Relaxed structures: Fm-3m Pt(111) on P-1 Mg2V2O7(001)

12 cells of Pt(111) on 3 of Mg2V2O7(001), with [10-1] along [010]; the film is strained by +1.7% and −4.2% in the plane and +1.7% along its normal. The learned potential PET-MAD placed the film on the substrate, for up to three pairs of terminations. DFT then relaxed up to 6 Å on each side of the interface, with the rest of the substrate held and the rest of the film rigid, and the same atoms of each slab alone.

The interface (Mg24O84Pt72V24), relaxed in r2SCAN+rVV10:
204
Lattice="-0.7843 5.3092 0 -14.7689 0 0 0 0 46.08" pbc="T T F"
O -12.134 3.109 6.532
O -7.211 3.109 6.532
O -2.288 3.109 6.532
O -13.797 0.848 6.8
O -8.874 0.848 6.8
O -3.951 0.848 6.8
Mg -10.739 4.484 7.111
Mg -5.816 4.484 7.111
Mg -0.893 4.484 7.111
V -13.218 2.268 7.489
V -8.295 2.268 7.489
V -3.372 2.268 7.489
O -14.488 3.264 8.071
O -9.565 3.264 8.071
O -4.642 3.264 8.071
O -11.891 5.15 8.481
O -6.968 5.15 8.481
O -2.045 5.15 8.481
O -12.53 2.033 9.155
O -7.607 2.033 9.155
O -2.684 2.033 9.155
V -11.566 0.669 9.805
V -6.643 0.669 9.805
V -1.72 0.669 9.805
Mg -14.031 3.04 10.297
Mg -9.108 3.04 10.297
Mg -4.185 3.04 10.297
O -10.177 1.285 10.583
O -5.254 1.285 10.583
O -0.331 1.285 10.583
O -13.293 4.901 10.738
O -8.37 4.901 10.738
O -3.447 4.901 10.738
O -10.585 3.85 11.569
O -5.662 3.85 11.569
O -0.739 3.85 11.569
O -12.858 2.145 11.821
O -7.935 2.145 11.821
O -3.012 2.145 11.821
Mg -13.925 0.385 12.031
Mg -9.002 0.385 12.031
Mg -4.079 0.385 12.031
V -11.503 2.856 12.594
V -6.58 2.856 12.594
V -1.657 2.856 12.594
O -10.452 1.557 13.288
O -5.529 1.557 13.288
O -0.606 1.557 13.288
O -12.002 3.76 13.869
O -7.079 3.76 13.869
O -2.156 3.76 13.869
O -14.385 5.254 14.04
O -9.462 5.254 14.04
O -4.539 5.254 14.04
V -14.681 1.019 14.842
V -9.758 1.019 14.842
V -4.835 1.019 14.842
Mg -13.207 4.243 15.352
Mg -8.284 4.243 15.352
Mg -3.36 4.243 15.352
O -13.895 2.345 15.52
O -8.972 2.345 15.52
O -4.049 2.345 15.52
O -11.19 0.575 15.772
O -6.267 0.575 15.772
O -1.344 0.575 15.772
O -14.532 5.246 16.612
O -9.609 5.246 16.612
O -4.686 5.246 16.612
O -11.827 3.476 16.864
O -6.904 3.476 16.864
O -1.981 3.476 16.864
Mg -12.515 1.578 17.032
Mg -7.592 1.578 17.032
Mg -2.669 1.578 17.032
V -11.041 4.802 17.542
V -6.118 4.802 17.542
V -1.195 4.802 17.542
O -11.337 0.567 18.344
O -6.414 0.567 18.344
O -1.491 0.567 18.344
O -13.72 2.061 18.515
O -8.797 2.061 18.515
O -3.874 2.061 18.515
O -15.27 4.264 19.096
O -10.347 4.264 19.096
O -5.424 4.264 19.096
V -14.219 2.966 19.79
V -9.296 2.966 19.79
V -4.373 2.966 19.79
Mg -11.012 0.127 20.353
Mg -6.089 0.127 20.353
Mg -1.166 0.127 20.353
O -12.851 3.656 20.54
O -3.019 3.67 20.545
O -7.938 3.663 20.552
O -10.224 1.96 20.805
O -5.3 1.969 20.818
O -0.374 1.971 20.818
O -7.531 0.92 21.638
O -2.612 0.956 21.641
O -12.44 0.887 21.666
O -10.631 4.541 21.839
O -0.789 4.545 21.794
O -5.713 4.562 21.847
Mg -11.678 2.748 22.033
Mg -6.755 2.765 22.057
Mg -1.849 2.794 22.073
V -14.18 5.139 22.604
V -9.237 5.17 22.608
V -4.344 5.239 22.62
O -13.255 3.694 23.183
O -8.212 3.812 23.214
O -3.303 3.903 23.211
O -13.884 0.632 23.94
O -8.871 0.666 23.964
O -3.99 0.755 23.968
O -11.216 2.393 24.154
O -6.368 2.358 24.244
O -1.441 2.544 24.275
V -12.468 3.381 24.761
V -7.546 3.437 24.834
V -2.653 3.613 24.867
Mg -0.272 1.386 25.34
Mg -10.105 1.239 25.369
Mg -5.156 1.314 25.446
O -11.895 4.813 25.357
O -6.86 4.786 25.588
O -2.08 5.032 25.592
O -13.548 2.595 25.845
O -8.805 2.767 25.787
O -3.96 3.006 25.77
Pt -1.204 0.049 27.875
Pt -8.543 0.174 27.934
Pt -3.742 0.951 27.934
Pt -6.339 1.893 27.916
Pt -13.678 1.968 27.918
Pt -1.52 2.725 27.911
Pt -8.935 2.821 27.906
Pt -4.165 3.596 27.892
Pt -6.765 4.554 27.884
Pt -11.117 1.087 27.962
Pt -11.499 3.755 27.994
Pt -14.101 4.625 27.983
Pt -6.439 0.509 30.287
Pt -13.824 0.607 30.251
Pt -9.025 1.441 30.292
Pt -1.667 1.363 30.251
Pt -4.253 2.235 30.305
Pt -11.621 2.354 30.336
Pt -14.23 3.242 30.319
Pt -6.829 3.188 30.281
Pt -2.036 4.04 30.282
Pt -9.417 4.077 30.291
Pt -4.628 4.864 30.254
Pt -12.014 5 30.353
Pt -9.204 0.035 32.62
Pt -1.83 0.019 32.618
Pt -11.808 0.937 32.641
Pt -4.411 0.873 32.61
Pt -14.406 1.823 32.602
Pt -7 1.79 32.605
Pt -9.597 2.688 32.625
Pt -2.216 2.668 32.599
Pt -4.805 3.533 32.625
Pt -7.399 4.445 32.64
Pt -14.796 4.487 32.621
Pt -12.202 3.587 32.664
Pt -7.483 0.356 34.93
Pt -0.099 0.356 34.93
Pt -10.075 1.241 34.93
Pt -2.691 1.241 34.93
Pt -12.667 2.126 34.93
Pt -5.283 2.126 34.93
Pt -7.875 3.011 34.93
Pt -0.491 3.011 34.93
Pt -10.467 3.896 34.93
Pt -3.083 3.896 34.93
Pt -13.059 4.78 34.93
Pt -5.675 4.78 34.93
Pt -13.274 0.658 37.217
Pt -5.89 0.658 37.217
Pt -8.482 1.543 37.217
Pt -1.098 1.543 37.217
Pt -11.074 2.428 37.217
Pt -3.69 2.428 37.217
Pt -13.667 3.313 37.217
Pt -6.282 3.313 37.217
Pt -8.874 4.198 37.217
Pt -1.49 4.198 37.217
Pt -11.466 5.083 37.217
Pt -4.082 5.083 37.217
Pt -9.083 0.077 39.546
Pt -1.698 0.077 39.546
Pt -11.675 0.962 39.546
Pt -4.291 0.962 39.546
Pt -14.267 1.847 39.546
Pt -6.883 1.847 39.546
Pt -9.475 2.732 39.546
Pt -2.091 2.732 39.546
Pt -12.067 3.617 39.546
Pt -4.683 3.617 39.546
Pt -14.659 4.502 39.546
Pt -7.275 4.502 39.546

The strained slab of Fm-3m Pt(111) alone (Pt72), relaxed in r2SCAN+rVV10:
72
Lattice="-0.7843 5.3092 0 -14.7689 0 0 0 0 25.6" pbc="T T F"
Pt -14.731 0.326 7.056
Pt -7.347 0.323 7.056
Pt -9.939 1.209 7.056
Pt -2.555 1.21 7.056
Pt -12.531 2.095 7.056
Pt -5.147 2.094 7.056
Pt -15.123 2.98 7.056
Pt -7.739 2.978 7.056
Pt -10.331 3.863 7.056
Pt -2.947 3.865 7.056
Pt -12.923 4.749 7.056
Pt -5.539 4.748 7.056
Pt -13.185 0.635 9.367
Pt -5.8 0.636 9.367
Pt -8.392 1.519 9.367
Pt -1.008 1.521 9.367
Pt -10.984 2.404 9.367
Pt -3.6 2.407 9.367
Pt -13.577 3.29 9.367
Pt -6.192 3.29 9.367
Pt -8.784 4.174 9.367
Pt -1.4 4.176 9.367
Pt -11.377 5.058 9.367
Pt -3.992 5.061 9.367
Pt -9.044 0.062 11.655
Pt -1.659 0.063 11.655
Pt -11.636 0.946 11.655
Pt -4.251 0.948 11.655
Pt -14.228 1.832 11.655
Pt -6.843 1.833 11.655
Pt -9.436 2.716 11.655
Pt -2.051 2.717 11.655
Pt -12.028 3.601 11.655
Pt -4.643 3.603 11.655
Pt -14.62 4.486 11.655
Pt -7.236 4.487 11.655
Pt -7.461 0.36 13.941
Pt -0.076 0.36 13.941
Pt -10.053 1.245 13.941
Pt -2.668 1.245 13.941
Pt -12.645 2.13 13.941
Pt -5.261 2.13 13.941
Pt -7.853 3.015 13.941
Pt -0.469 3.015 13.941
Pt -10.445 3.9 13.941
Pt -3.061 3.9 13.941
Pt -13.037 4.785 13.941
Pt -5.653 4.785 13.941
Pt -13.252 0.663 16.229
Pt -5.868 0.663 16.229
Pt -8.46 1.548 16.229
Pt -1.075 1.548 16.229
Pt -11.052 2.432 16.229
Pt -3.668 2.432 16.229
Pt -13.644 3.317 16.229
Pt -6.26 3.317 16.229
Pt -8.852 4.202 16.229
Pt -1.468 4.202 16.229
Pt -11.444 5.087 16.229
Pt -4.06 5.087 16.229
Pt -9.061 0.082 18.558
Pt -1.676 0.082 18.558
Pt -11.653 0.966 18.558
Pt -4.269 0.966 18.558
Pt -14.245 1.851 18.558
Pt -6.861 1.851 18.558
Pt -9.453 2.736 18.558
Pt -2.068 2.736 18.558
Pt -12.045 3.621 18.558
Pt -4.661 3.621 18.558
Pt -14.637 4.506 18.558
Pt -7.253 4.506 18.558
